Relaxed structures from a DFT study of the bcc Mo(110) / about 14 Å of melt-quenched MoO2 / bcc Mo(110) junction

They can include metastable forms and reference structures, such as a clean host or a free molecule. Learned potentials proposed many of the starting structures, and made any amorphous part.

The stack (Mo151O62, net moment 4.3 μB), relaxed in r2SCAN under constraints:
213
Lattice="8.9118 0 0 -4.4559 9.4524 0 0 0 47" pbc="T T F"
Mo 2.228 0 6.5
Mo 6.684 0 6.5
Mo 0 1.575 6.5
Mo 4.456 1.575 6.5
Mo 2.228 3.151 6.5
Mo 6.684 3.151 6.5
Mo 0 4.726 6.5
Mo 4.456 4.726 6.5
Mo -2.228 6.302 6.5
Mo 2.228 6.302 6.5
Mo 0 7.877 6.5
Mo 4.456 7.877 6.5
Mo 0 0 8.728
Mo 4.456 0 8.728
Mo 2.228 1.575 8.728
Mo 6.684 1.575 8.728
Mo 0 3.151 8.728
Mo 4.456 3.151 8.728
Mo -2.228 4.726 8.728
Mo 2.228 4.726 8.728
Mo 0 6.302 8.728
Mo 4.456 6.302 8.728
Mo -2.228 7.877 8.728
Mo 2.228 7.877 8.728
Mo 2.225 0.002 10.948
Mo -0.004 1.567 10.941
Mo 4.465 1.578 10.947
Mo 4.453 4.72 10.947
Mo 4.467 7.86 10.944
Mo 6.677 0.001 10.954
Mo 6.676 3.15 10.97
Mo 2.234 3.156 10.96
Mo 0.006 4.72 10.958
Mo -2.232 6.288 10.958
Mo 2.219 6.299 10.964
Mo -0.012 7.871 10.951
Mo 2.235 1.585 13.137
Mo 8.879 0.029 13.164
Mo 6.634 1.57 13.191
Mo -0.022 3.175 13.181
Mo 2.231 4.735 13.21
Mo 6.635 4.723 13.216
Mo -0.034 6.298 13.219
Mo 4.428 6.297 13.228
Mo -2.267 7.877 13.208
Mo 2.214 7.881 13.161
Mo -0.028 9.444 13.175
Mo 4.417 3.142 13.253
Mo 0.011 1.516 15.231
Mo -0.045 4.722 15.317
Mo 4.359 7.777 15.324
Mo -0.036 7.875 15.302
Mo -2.26 9.436 15.301
Mo 2.051 3.186 15.441
Mo 6.611 3.178 15.44
Mo 2.029 9.419 15.38
Mo 4.325 1.646 15.46
Mo -2.31 6.252 15.513
Mo 2.065 6.287 15.479
Mo 4.363 4.767 15.564
O -1.574 7.895 16.539
O 7.378 1.537 16.567
O 2.818 7.93 16.743
O 0.697 0.105 16.832
O 5.061 3.132 16.796
O -1.474 4.61 16.791
O 2.67 4.703 16.805
O 4.968 6.467 16.784
O 2.841 1.957 17.166
Mo 8.289 1.019 18.283
Mo 4.185 7.905 18.304
O 4.178 0.095 18.435
O 0.345 2.908 18.379
Mo 2.047 0.615 18.54
Mo 4.682 2.002 18.488
Mo 2.355 3.383 18.658
O -0.733 6.314 18.791
O 6.724 2.348 18.888
Mo -1.382 4.331 18.909
O 5.758 5.157 18.9
O -3.004 8.145 19.048
O 3.14 9.182 19.441
O 3.424 6.717 19.486
Mo -1.054 8.118 19.584
O 1.68 4.851 19.743
O 0.826 7.506 20.276
O 4.995 1.401 20.443
Mo 0.744 1.926 20.352
Mo 0.169 5.597 20.357
O 2.511 0.709 20.482
Mo 5.152 4.681 20.573
O -0.609 3.457 20.658
Mo 3.406 2.566 20.789
Mo 6.333 2.758 20.875
O -1.568 7.37 21.175
Mo 2.662 7.482 21.196
O 3.514 4.363 21.744
O 4.489 6.829 21.777
O 0.363 0.927 22.115
O 6.304 5.17 22.251
O 0.164 5.686 22.314
O 2.3 9.127 22.355
O 3.384 1.763 22.834
O 5.934 2.609 22.838
Mo 4.191 8.526 22.892
Mo 3.107 5.843 23.026
Mo -1.443 6.657 23.038
Mo 1.396 2.256 23.222
O -0.34 3.359 23.477
O -0.148 8.112 23.579
O -2.72 8.43 23.586
O 2.024 4.182 23.828
Mo 6.824 4.178 23.815
Mo 3.304 0.224 24.1
O 4.239 6.907 24.246
Mo 1.932 8.456 24.181
Mo 0.187 5.096 24.275
Mo 4.674 2.424 24.42
O 8.185 0.164 24.545
O 4.774 4.442 24.457
O 1.668 6.561 24.454
O 5.212 0.577 24.721
O -1.698 5.936 24.941
Mo 1.101 0.489 25.235
O 6.491 2.901 25.313
Mo 2.13 2.919 25.506
Mo 5.046 5.911 25.874
O 0.58 4.211 26.023
O -1.541 9.38 26.132
O 3.806 2.363 26.318
O 2.549 8.209 26.525
O 3.359 5.372 26.709
O -3.471 7.758 26.686
O 0.941 1.744 26.754
O 6.036 4.838 27.048
O -0.037 7.321 26.969
Mo 6.642 3.016 27.261
O 5.846 1.199 27.358
Mo 3.679 7.06 27.492
Mo -0.053 3.221 27.638
Mo -1.617 7.856 27.571
Mo 3.848 0.855 27.744
Mo 1.112 8.711 27.951
O -2.289 9.444 28.777
O 1.927 6.961 28.852
O -0.088 4.812 29.105
O -2.26 6.619 29.103
O -0.041 1.882 29.214
O 4.372 8.029 29.18
O 6.566 3.367 29.318
O 6.732 0.166 29.39
O 4.378 1.94 29.375
O 2.251 3.403 29.358
Mo -1.428 8.156 30.307
Mo 0.722 0.29 30.374
Mo -1.642 5.017 30.446
Mo 2.996 4.909 30.522
Mo 0.696 6.446 30.453
Mo 5.075 6.579 30.51
Mo 5.074 0.283 30.567
Mo 2.813 1.846 30.641
Mo 7.386 1.831 30.592
Mo 0.628 3.41 30.561
Mo 2.841 7.977 30.551
Mo 5.103 3.436 30.664
Mo 7.291 0.218 32.728
Mo 2.788 3.39 32.74
Mo 0.576 4.99 32.719
Mo -1.633 6.548 32.7
Mo 0.573 8.11 32.716
Mo 5.07 8.095 32.675
Mo 2.806 0.218 32.755
Mo 0.569 1.782 32.772
Mo 5.052 1.828 32.778
Mo 7.288 3.394 32.772
Mo 5.064 4.975 32.785
Mo 2.812 6.518 32.756
Mo 0.558 0.238 34.977
Mo 5.027 0.231 34.985
Mo 2.797 1.807 34.986
Mo 7.248 1.818 34.989
Mo 0.574 3.392 34.983
Mo 5.008 3.396 34.986
Mo -1.651 4.975 34.985
Mo 2.783 4.974 34.997
Mo 0.556 6.54 34.975
Mo 5.026 6.546 34.98
Mo -1.67 8.118 34.961
Mo 2.795 8.118 34.968
Mo 2.792 0.242 37.206
Mo 7.248 0.242 37.206
Mo 0.564 1.817 37.206
Mo 5.02 1.817 37.206
Mo 2.792 3.393 37.206
Mo 7.248 3.393 37.206
Mo 0.564 4.968 37.206
Mo 5.02 4.968 37.206
Mo -1.663 6.543 37.206
Mo 2.792 6.543 37.206
Mo 0.564 8.119 37.206
Mo 5.02 8.119 37.206
Mo 0.564 0.242 39.434
Mo 5.02 0.242 39.434
Mo 2.792 1.817 39.434
Mo 7.248 1.817 39.434
Mo 0.564 3.393 39.434
Mo 5.02 3.393 39.434
Mo -1.663 4.968 39.434
Mo 2.792 4.968 39.434
Mo 0.564 6.543 39.434
Mo 5.02 6.543 39.434
Mo -1.663 8.119 39.434
Mo 2.792 8.119 39.434

The stack (Mo151O62, net moment 5.6 μB), relaxed in r2SCAN under constraints:
213
Lattice="8.9118 0 0 -4.4559 9.4524 0 0 0 47" pbc="T T F"
Mo 2.228 0 6.5
Mo 6.684 0 6.5
Mo 0 1.575 6.5
Mo 4.456 1.575 6.5
Mo 2.228 3.151 6.5
Mo 6.684 3.151 6.5
Mo 0 4.726 6.5
Mo 4.456 4.726 6.5
Mo -2.228 6.302 6.5
Mo 2.228 6.302 6.5
Mo 0 7.877 6.5
Mo 4.456 7.877 6.5
Mo 0 0 8.728
Mo 4.456 0 8.728
Mo 2.228 1.575 8.728
Mo 6.684 1.575 8.728
Mo 0 3.151 8.728
Mo 4.456 3.151 8.728
Mo -2.228 4.726 8.728
Mo 2.228 4.726 8.728
Mo 0 6.302 8.728
Mo 4.456 6.302 8.728
Mo -2.228 7.877 8.728
Mo 2.228 7.877 8.728
Mo 0.008 4.716 10.94
Mo -2.22 6.293 10.944
Mo 2.229 6.293 10.938
Mo 0.008 7.874 10.943
Mo 4.455 7.87 10.944
Mo 6.688 0.002 10.974
Mo 0.002 1.575 10.965
Mo 4.442 1.569 10.966
Mo 2.235 3.138 10.966
Mo 6.667 3.138 10.974
Mo 4.46 4.719 10.962
Mo -2.243 9.444 10.961
Mo -2.23 7.885 13.132
Mo 4.412 0.03 13.177
Mo 2.219 1.587 13.227
Mo 6.674 1.566 13.211
Mo -0.008 3.123 13.187
Mo -2.199 4.712 13.16
Mo 2.236 4.741 13.183
Mo 0.011 6.314 13.172
Mo 4.475 6.314 13.177
Mo 2.227 7.893 13.175
Mo -4.444 9.442 13.23
Mo 4.436 3.17 13.265
Mo -0.079 7.827 15.306
Mo 4.545 7.918 15.343
Mo 2.138 9.34 15.339
Mo 2.175 3.057 15.396
Mo 6.65 3.115 15.382
Mo 0.022 4.71 15.371
Mo 4.543 4.797 15.377
Mo -2.208 6.264 15.378
Mo 2.293 6.3 15.389
Mo 4.469 1.421 15.548
Mo -0.032 1.621 15.501
Mo -2.192 9.405 15.505
O 2.984 4.851 16.615
O 1.508 7.778 16.625
O 3.68 9.383 16.662
O 5.357 3.692 17.019
O 7.712 2.495 17.074
O 2.617 2.484 17.314
O 5.25 1.082 17.368
O 0.469 4.443 17.401
Mo -1.669 4.575 17.468
O -2.522 9.417 17.54
Mo 0.308 6.447 17.618
Mo -2.035 7.533 17.752
O 5.897 6.021 18.298
Mo 7.204 0.981 18.359
Mo 2.36 4.072 18.428
Mo 4.283 2.522 18.511
O -0.296 8.115 18.647
O 2.19 6.09 18.793
O 0.101 1.072 19.108
O -0.635 5.563 19.386
Mo 1.641 0.167 19.515
O 6.116 2.301 19.521
O 3.171 1.256 19.568
O 4.035 4.19 19.664
O 2.06 9.132 19.731
Mo 4.393 6.247 19.828
O 4.907 8.006 19.768
O 1.333 3.72 19.952
Mo 0.477 8.372 20.408
Mo 1.103 5.774 20.542
O -1.549 8.397 20.9
O 5.863 5.74 21.08
O 2.978 6.067 21.201
Mo 6.186 1.636 21.312
Mo -1.147 6.411 21.256
O 1.295 0.755 21.558
Mo 0.924 2.796 21.835
Mo 4.303 4.668 21.846
O 4.911 0.334 21.893
O 0.001 4.627 21.944
O 0.665 7.158 21.935
O 7.949 1.805 22.015
O 5.432 3.163 21.999
O 2.774 3.458 22.196
Mo 2.879 0.219 22.658
O -1.486 6.359 23.31
Mo 0.15 0.764 23.391
O 4.164 5.379 23.535
Mo 2.08 2.774 24.01
Mo -0.223 4.833 23.985
O 4.736 8.239 24.013
O 3.568 1.409 24.07
O -1.513 3.608 24.08
Mo -2.244 7.992 24.051
O 1.713 4.717 24.245
O 7.536 0.728 24.68
Mo 3.261 5.63 25.248
O 2.108 7.207 25.277
Mo -0.589 2.4 25.451
O -0.215 5.837 25.526
O -0.799 8.478 25.451
Mo 2.488 0.782 25.632
O 3.716 3.727 25.789
Mo -4.31 9.382 25.792
O 1.413 2.584 25.94
O 5.12 5.846 25.98
O 6.498 2.979 26.304
Mo 0.592 7.448 26.334
O 2.327 5.316 26.919
Mo 5.573 4.355 26.974
O -0.541 1.261 27.15
O 1.322 9.04 27.218
O 3.357 1.557 27.284
O -2.833 9.077 27.362
Mo 2.497 3.485 27.457
O 3.717 8.172 27.481
O -2.034 5.106 27.918
O 0.487 3.851 27.975
O 0.109 6.808 27.974
O 4.341 3.932 28.249
Mo 2.64 9.431 28.48
Mo 2.36 0.721 28.853
Mo 0.303 2.054 28.937
Mo -3.92 8.419 29.013
Mo -0.415 5.275 29.054
O 7.21 1.75 29.195
O 2.223 2.817 29.468
O 1.688 8.517 29.947
O 4.018 0.794 30.034
O 1.596 5.427 29.975
O -1.899 6.779 30.013
O 3.977 6.961 30.071
O 6.981 3.993 30.222
Mo -1.364 8.554 31.08
Mo 7.634 2.246 31.233
Mo 1.093 3.83 31.205
Mo 0.899 6.881 31.24
Mo 0.871 0.65 31.323
Mo 3.276 2.305 31.299
Mo 3.28 5.427 31.296
Mo 3.233 8.567 31.32
Mo 5.495 0.587 31.387
Mo 5.344 3.839 31.442
Mo -1.227 5.437 31.481
Mo 5.484 6.96 31.458
Mo 3.209 0.694 33.498
Mo 0.983 2.255 33.529
Mo 5.446 2.274 33.528
Mo 1 5.427 33.536
Mo 3.193 6.965 33.502
Mo -3.444 8.538 33.54
Mo 0.976 8.586 33.498
Mo 7.686 0.683 33.567
Mo -1.198 3.807 33.596
Mo 3.166 3.827 33.574
Mo 5.439 5.382 33.563
Mo -1.215 7.03 33.601
Mo 1 0.691 35.784
Mo 5.44 0.671 35.777
Mo 3.228 2.248 35.765
Mo 7.677 2.258 35.786
Mo 0.988 3.823 35.79
Mo 5.45 3.821 35.793
Mo -1.234 5.411 35.784
Mo 3.223 5.398 35.785
Mo 1.01 6.972 35.788
Mo 5.435 6.99 35.779
Mo -1.232 8.556 35.774
Mo 3.216 8.566 35.768
Mo 3.222 0.681 38.009
Mo 7.678 0.681 38.009
Mo 0.994 2.256 38.009
Mo 5.45 2.256 38.009
Mo -1.234 3.831 38.009
Mo 3.222 3.831 38.009
Mo 0.994 5.407 38.009
Mo 5.45 5.407 38.009
Mo -1.234 6.982 38.009
Mo 3.222 6.982 38.009
Mo -3.462 8.558 38.009
Mo 0.994 8.558 38.009
Mo 0.994 0.681 40.237
Mo 5.45 0.681 40.237
Mo 3.222 2.256 40.237
Mo 7.678 2.256 40.237
Mo 0.994 3.831 40.237
Mo 5.45 3.831 40.237
Mo -1.234 5.407 40.237
Mo 3.222 5.407 40.237
Mo 0.994 6.982 40.237
Mo 5.45 6.982 40.237
Mo -1.234 8.558 40.237
Mo 3.222 8.558 40.237

One of the parted halves (Mo60O10), relaxed in r2SCAN with the first 24 atoms held:
70
Lattice="8.9118 0 0 -4.4559 9.4524 0 0 0 47" pbc="T T F"
Mo 2.228 0 6.5
Mo 6.684 0 6.5
Mo 0 1.575 6.5
Mo 4.456 1.575 6.5
Mo 2.228 3.151 6.5
Mo 6.684 3.151 6.5
Mo 0 4.726 6.5
Mo 4.456 4.726 6.5
Mo -2.228 6.302 6.5
Mo 2.228 6.302 6.5
Mo 0 7.877 6.5
Mo 4.456 7.877 6.5
Mo 0 0 8.728
Mo 4.456 0 8.728
Mo 2.228 1.575 8.728
Mo 6.684 1.575 8.728
Mo 0 3.151 8.728
Mo 4.456 3.151 8.728
Mo -2.228 4.726 8.728
Mo 2.228 4.726 8.728
Mo 0 6.302 8.728
Mo 4.456 6.302 8.728
Mo -2.228 7.877 8.728
Mo 2.228 7.877 8.728
Mo -0.01 1.577 10.945
Mo 4.461 1.58 10.943
Mo 6.686 3.153 10.942
Mo -2.238 6.301 10.949
Mo -0.007 7.872 10.949
Mo 2.229 0.005 10.96
Mo 6.678 0.002 10.953
Mo 2.221 3.149 10.954
Mo 0.002 4.725 10.957
Mo 4.45 4.727 10.956
Mo 2.227 6.31 10.955
Mo 4.454 7.884 10.954
Mo 4.43 0.022 13.191
Mo 8.871 0.003 13.205
Mo 2.181 1.581 13.157
Mo 6.652 1.585 13.201
Mo -0.054 3.152 13.215
Mo 4.43 3.155 13.155
Mo 2.188 4.71 13.209
Mo 6.662 4.732 13.187
Mo -0.031 6.312 13.209
Mo 4.419 6.297 13.218
Mo -2.26 7.893 13.208
Mo 2.195 7.876 13.209
Mo 4.314 1.548 15.342
Mo 2.198 3.171 15.397
Mo -0.123 4.765 15.44
Mo 4.367 4.754 15.372
Mo -2.337 9.417 15.381
Mo 6.58 0.013 15.451
Mo -0.03 1.595 15.483
Mo 6.527 3.146 15.463
Mo -2.323 6.276 15.458
Mo 2.117 6.34 15.455
Mo -0.097 7.87 15.453
Mo 4.342 7.902 15.463
O 0.572 0.029 16.618
O 4.89 0.084 16.573
O 7.17 1.611 16.594
O 0.585 3.175 16.577
O -1.759 4.677 16.616
O 2.781 4.723 16.564
O 0.514 6.304 16.634
O 4.953 6.277 16.592
O -1.738 7.891 16.588
O 2.739 7.909 16.636

One of the parted halves (Mo91O52), relaxed in r2SCAN with the first 24 atoms held:
143
Lattice="8.9118 0 0 -4.4559 9.4524 0 0 0 47" pbc="T T F"
Mo 0.317 1.508 37.391
Mo 4.773 1.508 37.391
Mo 2.545 3.083 37.391
Mo 7.001 3.083 37.391
Mo 0.317 4.659 37.391
Mo 4.773 4.659 37.391
Mo -1.911 6.234 37.391
Mo 2.545 6.234 37.391
Mo 0.317 7.809 37.391
Mo 4.773 7.809 37.391
Mo -1.911 9.385 37.391
Mo 2.545 9.385 37.391
Mo 2.545 1.508 39.619
Mo 7.001 1.508 39.619
Mo 0.317 3.083 39.619
Mo 4.773 3.083 39.619
Mo -1.911 4.659 39.619
Mo 2.545 4.659 39.619
Mo 0.317 6.234 39.619
Mo 4.773 6.234 39.619
Mo -1.911 7.809 39.619
Mo 2.545 7.809 39.619
Mo -4.139 9.385 39.619
Mo 0.317 9.385 39.619
O 3.271 2.218 17.141
O 0.858 1.648 18.491
Mo 1.587 5.369 18.596
Mo 2.839 1.837 18.707
O 7.425 2.533 18.673
O 6.067 0.211 18.787
O -0.444 5.28 18.837
Mo 8.041 0.668 18.958
O -1.737 9.429 18.965
O 5.922 4.688 19.097
O 3.377 5.251 19.106
O 1.057 7.163 19.234
Mo 0.37 3.412 19.255
O 4.04 8.16 19.486
Mo 5.057 6.445 19.563
O 4.385 2.277 19.739
Mo -1.022 7.435 19.842
Mo 6.356 1.614 20.206
Mo 1.995 8.529 20.401
Mo -3.132 8.928 20.434
Mo -1.572 5.034 20.475
Mo 4.614 4.271 20.602
O 0.15 4.239 21.059
O 0.076 8.629 21.06
O 1.961 1.271 21.269
O 6.189 3.38 21.295
O 3.12 3.986 21.604
O 6.681 0.548 21.884
Mo 5.449 6.712 21.932
O 2.165 7.119 21.873
Mo 1.429 3.155 22.046
O 4.617 8.618 22.114
O -1.807 5.651 22.351
Mo -1.068 7.594 22.376
O -0.226 2.098 22.55
Mo 1.874 0.159 22.863
O 1.383 4.68 23.383
Mo 7.712 0.57 23.521
O 2.445 2.065 23.541
Mo 2.198 6.416 23.548
O 4.14 6.411 23.59
O -0.832 9.217 23.597
Mo -0.159 3.406 23.999
O 0.287 7.019 24.041
O -2.365 7.265 24.179
O 2.173 8.616 24.192
O 0.457 0.197 24.269
O 7.067 2.08 24.477
O -0.94 4.805 24.899
O 5.302 4.462 24.979
Mo 0.399 8.648 25.279
Mo 2.8 2.03 25.425
O 2.284 5.955 25.424
Mo 5.33 6.373 25.372
O 0.756 2.72 25.516
Mo -1.066 6.561 25.584
O 4.588 1.148 25.713
Mo 3.495 4.114 25.915
Mo 5.698 2.799 26.031
O 8.071 0.639 26.689
O 4.189 7.127 26.677
O -1.148 8.347 26.747
O 1.606 8.296 26.756
O -2.398 5.817 26.969
O 1.989 1.553 27.224
O 7.221 3.061 27.238
O 0.206 6.124 27.209
Mo 0.029 2.02 27.262
Mo 2.11 6.399 27.332
O 2.467 4.476 27.544
Mo 3.259 8.451 27.922
Mo 3.761 3.113 28.281
Mo 5.923 4.171 28.264
Mo -1.224 6.908 28.424
O -3.8 8.87 28.46
Mo -1.905 9.213 28.518
O 3.932 1.164 29.064
O -0.342 1.724 29.254
O -2.801 5.982 29.327
O 1.981 9.449 29.306
O 1.931 6.104 29.422
O 1.976 3.04 29.541
O -0.343 4.615 29.515
Mo 2.574 7.786 30.531
Mo -4.019 9.33 30.477
Mo 7.039 1.48 30.64
Mo 0.311 9.334 30.564
Mo 0.328 3.051 30.719
Mo 2.756 4.625 30.661
Mo 0.359 6.194 30.688
Mo 2.624 1.504 30.75
Mo 4.985 3.1 30.761
Mo -1.876 4.654 30.822
Mo 4.807 6.26 30.847
Mo -1.829 7.852 30.827
Mo 2.566 9.389 32.848
Mo 0.332 1.495 32.899
Mo 4.798 1.489 32.912
Mo 2.572 3.077 32.933
Mo 0.36 4.659 32.926
Mo 2.531 6.237 32.939
Mo 0.36 7.813 32.928
Mo 4.756 7.82 32.898
Mo -1.907 9.378 32.944
Mo 7.04 3.065 32.976
Mo 4.785 4.66 32.951
Mo -1.885 6.221 32.995
Mo 0.328 9.375 35.146
Mo 2.549 1.505 35.159
Mo 6.996 1.5 35.157
Mo 0.325 3.08 35.174
Mo 4.771 3.074 35.174
Mo -1.908 4.657 35.166
Mo 2.551 4.661 35.161
Mo 0.321 6.236 35.173
Mo 4.767 6.24 35.171
Mo -1.921 7.816 35.17
Mo 2.556 7.811 35.162
Mo -4.154 9.394 35.154

One of the parted halves (Mo91O52, net moment 5.6 μB), relaxed in r2SCAN with the first 24 atoms held:
143
Lattice="8.9118 0 0 -4.4559 9.4524 0 0 0 47" pbc="T T F"
Mo 0.317 1.508 37.391
Mo 4.773 1.508 37.391
Mo 2.545 3.083 37.391
Mo 7.001 3.083 37.391
Mo 0.317 4.659 37.391
Mo 4.773 4.659 37.391
Mo -1.911 6.234 37.391
Mo 2.545 6.234 37.391
Mo 0.317 7.809 37.391
Mo 4.773 7.809 37.391
Mo -1.911 9.385 37.391
Mo 2.545 9.385 37.391
Mo 2.545 1.508 39.619
Mo 7.001 1.508 39.619
Mo 0.317 3.083 39.619
Mo 4.773 3.083 39.619
Mo -1.911 4.659 39.619
Mo 2.545 4.659 39.619
Mo 0.317 6.234 39.619
Mo 4.773 6.234 39.619
Mo -1.911 7.809 39.619
Mo 2.545 7.809 39.619
Mo -4.139 9.385 39.619
Mo 0.317 9.385 39.619
O 3.302 2.157 17.098
O 0.892 1.678 18.432
O 7.466 2.521 18.602
Mo 1.587 5.376 18.615
O 6.165 0.191 18.72
Mo 2.862 1.8 18.666
Mo 8.117 0.674 18.929
O -0.477 5.293 18.876
O -1.73 9.4 18.932
O 3.387 5.214 19.048
O 5.941 4.666 19.077
O 1.022 7.171 19.176
Mo 0.353 3.412 19.258
O 4.058 8.152 19.44
Mo 5.048 6.414 19.549
O 4.416 2.249 19.682
Mo -1.021 7.357 19.808
Mo 6.414 1.581 20.164
Mo 1.974 8.516 20.375
Mo -3.119 8.903 20.399
Mo 4.634 4.197 20.549
Mo -1.6 4.984 20.515
O 0.04 8.55 21.027
O 0.14 4.203 21.08
O 1.99 1.223 21.244
O 6.205 3.312 21.283
O 3.163 3.926 21.576
O 6.685 0.539 21.874
Mo 5.437 6.712 21.921
O 2.124 7.101 21.858
Mo 1.47 3.116 22.008
O 4.621 8.592 22.075
O -1.85 5.618 22.385
Mo -1.08 7.545 22.366
O -0.191 2.07 22.551
Mo 1.875 0.135 22.855
O 1.412 4.619 23.356
Mo 7.698 0.54 23.503
O 2.473 2.035 23.511
Mo 2.172 6.431 23.529
O -0.815 9.193 23.527
O 4.165 6.405 23.567
Mo -0.138 3.388 23.99
O 0.236 6.948 24.011
O 0.464 0.165 24.243
O -2.368 7.289 24.213
O 2.166 8.56 24.164
O 7.129 2.089 24.479
O -0.957 4.765 24.924
O 5.305 4.455 24.979
Mo 0.377 8.637 25.228
Mo 2.832 2.018 25.397
O 2.294 5.931 25.39
Mo 5.3 6.366 25.352
O 0.778 2.683 25.463
Mo -1.086 6.514 25.582
O 4.644 1.189 25.682
Mo 3.485 4.106 25.886
Mo 5.735 2.794 26.03
O 4.118 7.107 26.746
O -1.161 8.351 26.711
O 7.942 0.687 26.811
O 1.638 8.276 26.801
O -2.441 5.849 26.995
O 2.114 1.553 27.219
O 0.186 6.128 27.192
Mo 0.099 2.144 27.326
O 7.162 3.083 27.283
Mo 2.104 6.423 27.294
O 2.366 4.435 27.468
Mo 3.331 8.557 27.9
Mo 3.708 3.141 28.26
Mo 5.876 4.213 28.281
Mo -1.237 6.936 28.394
O -3.74 8.904 28.398
Mo -1.849 9.256 28.493
O 3.969 1.218 29.109
O -0.322 1.681 29.346
O 1.978 9.446 29.314
O -2.781 6.024 29.357
O 1.929 6.142 29.37
O 1.967 3.034 29.541
O -0.337 4.601 29.52
Mo -4.008 9.35 30.431
Mo 2.603 7.791 30.535
Mo 2.757 4.649 30.632
Mo 0.31 9.325 30.566
Mo 7.037 1.463 30.671
Mo 0.334 3.062 30.738
Mo 4.973 3.102 30.747
Mo 0.366 6.194 30.669
Mo 2.634 1.51 30.767
Mo -1.875 4.639 30.818
Mo -1.822 7.842 30.808
Mo 4.807 6.274 30.856
Mo 0.335 1.493 32.91
Mo 4.794 1.493 32.921
Mo 2.573 3.079 32.931
Mo 0.362 4.664 32.93
Mo 4.784 4.657 32.944
Mo 2.528 6.239 32.935
Mo 0.363 7.814 32.921
Mo 4.762 7.822 32.902
Mo -1.908 9.374 32.937
Mo 2.57 9.395 32.853
Mo 7.037 3.068 32.977
Mo -1.879 6.223 32.991
Mo 0.328 9.376 35.143
Mo 2.548 1.504 35.161
Mo 6.995 1.501 35.162
Mo 0.326 3.081 35.174
Mo 4.769 3.076 35.173
Mo -1.91 4.657 35.166
Mo 2.552 4.661 35.16
Mo 0.32 6.236 35.17
Mo 4.768 6.241 35.17
Mo -1.918 7.815 35.17
Mo 2.556 7.809 35.163
Mo -4.153 9.393 35.156

One of the parted halves (Mo60O7), relaxed in r2SCAN with the first 24 atoms held:
67
Lattice="8.9118 0 0 -4.4559 9.4524 0 0 0 47" pbc="T T F"
Mo 2.228 0 6.5
Mo 6.684 0 6.5
Mo 0 1.575 6.5
Mo 4.456 1.575 6.5
Mo 2.228 3.151 6.5
Mo 6.684 3.151 6.5
Mo 0 4.726 6.5
Mo 4.456 4.726 6.5
Mo -2.228 6.302 6.5
Mo 2.228 6.302 6.5
Mo 0 7.877 6.5
Mo 4.456 7.877 6.5
Mo 0 0 8.728
Mo 4.456 0 8.728
Mo 2.228 1.575 8.728
Mo 6.684 1.575 8.728
Mo 0 3.151 8.728
Mo 4.456 3.151 8.728
Mo -2.228 4.726 8.728
Mo 2.228 4.726 8.728
Mo 0 6.302 8.728
Mo 4.456 6.302 8.728
Mo -2.228 7.877 8.728
Mo 2.228 7.877 8.728
Mo -0.004 1.568 10.942
Mo 4.464 1.579 10.934
Mo 4.455 4.728 10.942
Mo -0.002 7.881 10.948
Mo 4.461 7.874 10.949
Mo 2.226 0.003 10.96
Mo 6.682 0.005 10.959
Mo 2.227 3.148 10.962
Mo 6.681 3.157 10.973
Mo 0 4.724 10.954
Mo -2.232 6.295 10.972
Mo 2.224 6.308 10.961
Mo 2.206 1.562 13.131
Mo 4.433 0 13.192
Mo 8.878 0.017 13.209
Mo 6.645 1.581 13.187
Mo 4.43 3.142 13.222
Mo -0.024 3.155 13.212
Mo 2.22 4.715 13.18
Mo 6.642 4.733 13.226
Mo -0.017 6.303 13.212
Mo 4.427 6.309 13.241
Mo -2.258 7.89 13.195
Mo 2.216 7.887 13.173
Mo 0.022 1.543 15.319
Mo 4.323 1.654 15.349
Mo -0.038 4.738 15.324
Mo -0.052 7.921 15.297
Mo 2.179 0.017 15.378
Mo 2.101 3.167 15.386
Mo 4.375 7.798 15.394
Mo 6.61 0.025 15.45
Mo 6.665 3.159 15.484
Mo 4.326 4.721 15.482
Mo -2.252 6.282 15.485
Mo 2.108 6.375 15.453
O -1.623 7.948 16.547
O 7.349 1.552 16.569
O 4.971 3.104 16.59
O -1.539 4.716 16.623
O 2.45 4.717 16.592
O 5.003 6.297 16.615
O 2.723 7.911 16.609
